Relaxed surfaces of Fe2Cu (C2/m)

Miller indices refer to the conventional cell with roughly a = 4.1 Å, b = 2.8 Å, c = 24.4 Å, beta = 93.5°. A slab's termination, or an adsorbate's site, needn't be the most stable one. Unless it was free, the lattice is the bulk crystal's, which may come from another functional.

A (001) slab (4 Cu and 8 Fe atoms, net moment 19 μB), relaxed in RPBE:
12
Lattice="2.4994 0 0 -0.8514 2.3499 0 0 0 36.7139" pbc="T T F"
Cu -0.48 2.089 7.111
Cu 0.932 1.099 9.172
Fe 2.483 0.012 11.267
Fe 0.799 1.192 13.301
Fe 2.47 0.021 15.337
Fe 0.792 1.197 17.352
Fe 2.466 0.023 19.362
Fe 0.789 1.2 21.377
Fe 2.459 0.028 23.413
Fe 0.775 1.209 25.446
Cu 2.326 0.121 27.542
Cu 0.387 1.481 29.603

A (001) slab with H added as an adsorbate (28 Cu, 56 Fe and 1 H atoms, net moment 133.5 μB), relaxed in RPBE with the first 42 atoms held:
85
Lattice="-4.2022 4.6999 0 -6.6468 -2.3499 0 0 0 36.7139" pbc="T T F"
Cu -7.127 -0.261 5.861
Cu -4.627 -0.261 5.861
Cu -2.128 -0.261 5.861
Cu -10.477 2.089 5.861
Cu -7.978 2.089 5.861
Cu -5.479 2.089 5.861
Cu -2.979 2.089 5.861
Cu -5.715 -1.251 7.922
Cu -9.066 1.099 7.922
Cu -6.566 1.099 7.922
Cu -4.067 1.099 7.922
Cu -1.568 1.099 7.922
Cu -7.418 3.449 7.922
Cu -4.918 3.449 7.922
Fe -7.515 0.012 10.017
Fe -5.015 0.012 10.017
Fe -2.516 0.012 10.017
Fe -0.017 0.012 10.017
Fe -8.366 2.362 10.017
Fe -5.867 2.362 10.017
Fe -3.367 2.362 10.017
Fe -5.848 -1.157 12.051
Fe -3.348 -1.157 12.051
Fe -9.199 1.192 12.051
Fe -6.699 1.192 12.051
Fe -4.2 1.192 12.051
Fe -1.7 1.192 12.051
Fe -5.051 3.542 12.051
Fe -7.528 0.021 14.087
Fe -5.029 0.021 14.087
Fe -2.529 0.021 14.087
Fe -0.03 0.021 14.087
Fe -8.379 2.371 14.087
Fe -5.88 2.371 14.087
Fe -3.381 2.371 14.087
Fe -5.855 -1.153 16.102
Fe -3.355 -1.153 16.102
Fe -9.205 1.197 16.102
Fe -6.706 1.197 16.102
Fe -4.207 1.197 16.102
Fe -1.707 1.197 16.102
Fe -5.058 3.547 16.102
Fe -7.531 0.023 18.111
Fe -5.032 0.023 18.111
Fe -2.533 0.023 18.111
Fe -0.034 0.023 18.111
Fe -8.383 2.373 18.111
Fe -5.884 2.374 18.111
Fe -3.384 2.374 18.111
Fe -5.859 -1.151 20.127
Fe -3.36 -1.151 20.127
Fe -9.209 1.199 20.128
Fe -6.71 1.2 20.127
Fe -4.21 1.199 20.126
Fe -1.711 1.2 20.126
Fe -5.062 3.549 20.128
Fe -7.535 0.027 22.162
Fe -5.039 0.027 22.161
Fe -2.539 0.027 22.162
Fe -0.041 0.024 22.166
Fe -8.39 2.373 22.167
Fe -5.888 2.378 22.167
Fe -3.389 2.379 22.165
Fe -5.865 -1.149 24.19
Fe -3.368 -1.147 24.188
Fe -9.222 1.198 24.212
Fe -6.718 1.204 24.2
Fe -4.213 1.21 24.194
Fe -1.716 1.207 24.188
Fe -5.074 3.558 24.21
Cu -6.727 -2.245 26.313
Cu -7.61 0.084 26.288
Cu -5.093 0.061 26.259
Cu -2.592 0.066 26.275
Cu -8.439 2.419 26.306
Cu -5.968 2.404 26.302
Cu -3.488 2.4 26.331
Cu -3.612 -0.962 28.331
Cu -9.492 1.412 28.342
Cu -2.027 1.394 28.329
Cu -5.322 3.771 28.336
Cu -6.136 -0.929 28.419
Cu -7.011 1.39 28.431
Cu -4.531 1.372 28.423
H -5.797 0.546 29.345

A (001) slab with Cl added as an adsorbate (1 Cl, 28 Cu and 56 Fe atoms, net moment 133.3 μB), relaxed in RPBE with the first 42 atoms held:
85
Lattice="-4.2022 4.6999 0 -6.6468 -2.3499 0 0 0 36.7139" pbc="T T F"
Cu -7.127 -0.261 5.861
Cu -4.627 -0.261 5.861
Cu -2.128 -0.261 5.861
Cu -10.477 2.089 5.861
Cu -7.978 2.089 5.861
Cu -5.479 2.089 5.861
Cu -2.979 2.089 5.861
Cu -5.715 -1.251 7.922
Cu -9.066 1.099 7.922
Cu -6.566 1.099 7.922
Cu -4.067 1.099 7.922
Cu -1.568 1.099 7.922
Cu -7.418 3.449 7.922
Cu -4.918 3.449 7.922
Fe -7.515 0.012 10.017
Fe -5.015 0.012 10.017
Fe -2.516 0.012 10.017
Fe -0.017 0.012 10.017
Fe -8.366 2.362 10.017
Fe -5.867 2.362 10.017
Fe -3.367 2.362 10.017
Fe -5.848 -1.157 12.051
Fe -3.348 -1.157 12.051
Fe -9.199 1.192 12.051
Fe -6.699 1.192 12.051
Fe -4.2 1.192 12.051
Fe -1.7 1.192 12.051
Fe -5.051 3.542 12.051
Fe -7.528 0.021 14.087
Fe -5.029 0.021 14.087
Fe -2.529 0.021 14.087
Fe -0.03 0.021 14.087
Fe -8.379 2.371 14.087
Fe -5.88 2.371 14.087
Fe -3.381 2.371 14.087
Fe -5.855 -1.153 16.102
Fe -3.355 -1.153 16.102
Fe -9.205 1.197 16.102
Fe -6.706 1.197 16.102
Fe -4.207 1.197 16.102
Fe -1.707 1.197 16.102
Fe -5.058 3.547 16.102
Fe -7.529 0.021 18.112
Fe -5.03 0.021 18.113
Fe -2.53 0.021 18.113
Fe -0.031 0.021 18.113
Fe -8.381 2.371 18.113
Fe -5.88 2.372 18.113
Fe -3.381 2.371 18.113
Fe -5.853 -1.156 20.13
Fe -3.354 -1.155 20.129
Fe -9.204 1.194 20.13
Fe -6.703 1.196 20.129
Fe -4.204 1.196 20.129
Fe -1.705 1.196 20.128
Fe -5.056 3.546 20.131
Fe -7.527 0.021 22.163
Fe -5.029 0.021 22.163
Fe -2.528 0.023 22.165
Fe -0.031 0.019 22.174
Fe -8.383 2.367 22.166
Fe -5.877 2.374 22.168
Fe -3.381 2.372 22.172
Fe -3.357 -1.16 24.181
Fe -5.845 -1.145 24.202
Fe -9.213 1.193 24.215
Fe -6.708 1.2 24.189
Fe -4.209 1.189 24.201
Fe -1.701 1.207 24.188
Fe -5.063 3.548 24.22
Cu -2.555 0.034 26.24
Cu -6.69 -2.252 26.309
Cu -7.573 0.082 26.284
Cu -5.07 0.051 26.328
Cu -8.413 2.408 26.3
Cu -5.944 2.368 26.31
Cu -3.465 2.368 26.316
Cu -3.557 -0.964 28.287
Cu -9.448 1.332 28.318
Cu -1.964 1.344 28.285
Cu -5.275 3.753 28.313
Cu -6.108 -1.048 28.443
Cu -6.972 1.363 28.408
Cu -4.42 1.419 28.456
Cl -5.716 0.495 30.305

A (001) slab (28 Cu and 56 Fe atoms, net moment 133.5 μB), relaxed in RPBE with the first 42 atoms held:
84
Lattice="-4.2022 4.6999 0 -6.6468 -2.3499 0 0 0 36.7139" pbc="T T F"
Cu -7.127 -0.261 5.861
Cu -4.627 -0.261 5.861
Cu -2.128 -0.261 5.861
Cu -10.477 2.089 5.861
Cu -7.978 2.089 5.861
Cu -5.479 2.089 5.861
Cu -2.979 2.089 5.861
Cu -5.715 -1.251 7.922
Cu -9.066 1.099 7.922
Cu -6.566 1.099 7.922
Cu -4.067 1.099 7.922
Cu -1.568 1.099 7.922
Cu -7.418 3.449 7.922
Cu -4.918 3.449 7.922
Fe -7.515 0.012 10.017
Fe -5.015 0.012 10.017
Fe -2.516 0.012 10.017
Fe -0.017 0.012 10.017
Fe -8.366 2.362 10.017
Fe -5.867 2.362 10.017
Fe -3.367 2.362 10.017
Fe -5.848 -1.157 12.051
Fe -3.348 -1.157 12.051
Fe -9.199 1.192 12.051
Fe -6.699 1.192 12.051
Fe -4.2 1.192 12.051
Fe -1.7 1.192 12.051
Fe -5.051 3.542 12.051
Fe -7.528 0.021 14.087
Fe -5.029 0.021 14.087
Fe -2.529 0.021 14.087
Fe -0.03 0.021 14.087
Fe -8.379 2.371 14.087
Fe -5.88 2.371 14.087
Fe -3.381 2.371 14.087
Fe -5.855 -1.153 16.102
Fe -3.355 -1.153 16.102
Fe -9.205 1.197 16.102
Fe -6.706 1.197 16.102
Fe -4.207 1.197 16.102
Fe -1.707 1.197 16.102
Fe -5.058 3.547 16.102
Fe -7.53 0.023 18.109
Fe -5.031 0.023 18.109
Fe -2.531 0.022 18.109
Fe -0.032 0.023 18.109
Fe -8.382 2.373 18.109
Fe -5.882 2.372 18.109
Fe -3.383 2.372 18.109
Fe -5.855 -1.152 20.123
Fe -3.356 -1.152 20.123
Fe -9.206 1.198 20.123
Fe -6.707 1.198 20.123
Fe -4.207 1.198 20.123
Fe -1.708 1.198 20.123
Fe -5.059 3.548 20.123
Fe -7.533 0.024 22.161
Fe -5.033 0.024 22.161
Fe -2.534 0.024 22.161
Fe -0.035 0.024 22.16
Fe -8.384 2.375 22.161
Fe -5.885 2.373 22.161
Fe -3.385 2.374 22.161
Fe -5.862 -1.148 24.195
Fe -3.363 -1.148 24.195
Fe -9.213 1.202 24.194
Fe -6.713 1.202 24.195
Fe -4.214 1.202 24.195
Fe -1.714 1.202 24.194
Fe -5.066 3.552 24.194
Cu -7.638 0.093 26.287
Cu -5.138 0.096 26.288
Cu -2.638 0.098 26.288
Cu -0.139 0.094 26.287
Cu -8.489 2.445 26.29
Cu -5.988 2.449 26.288
Cu -3.488 2.448 26.286
Cu -6.214 -0.902 28.349
Cu -7.066 1.448 28.348
Cu -4.565 1.451 28.348
Cu -3.715 -0.899 28.352
Cu -9.567 1.448 28.355
Cu -2.067 1.451 28.356
Cu -5.418 3.803 28.356
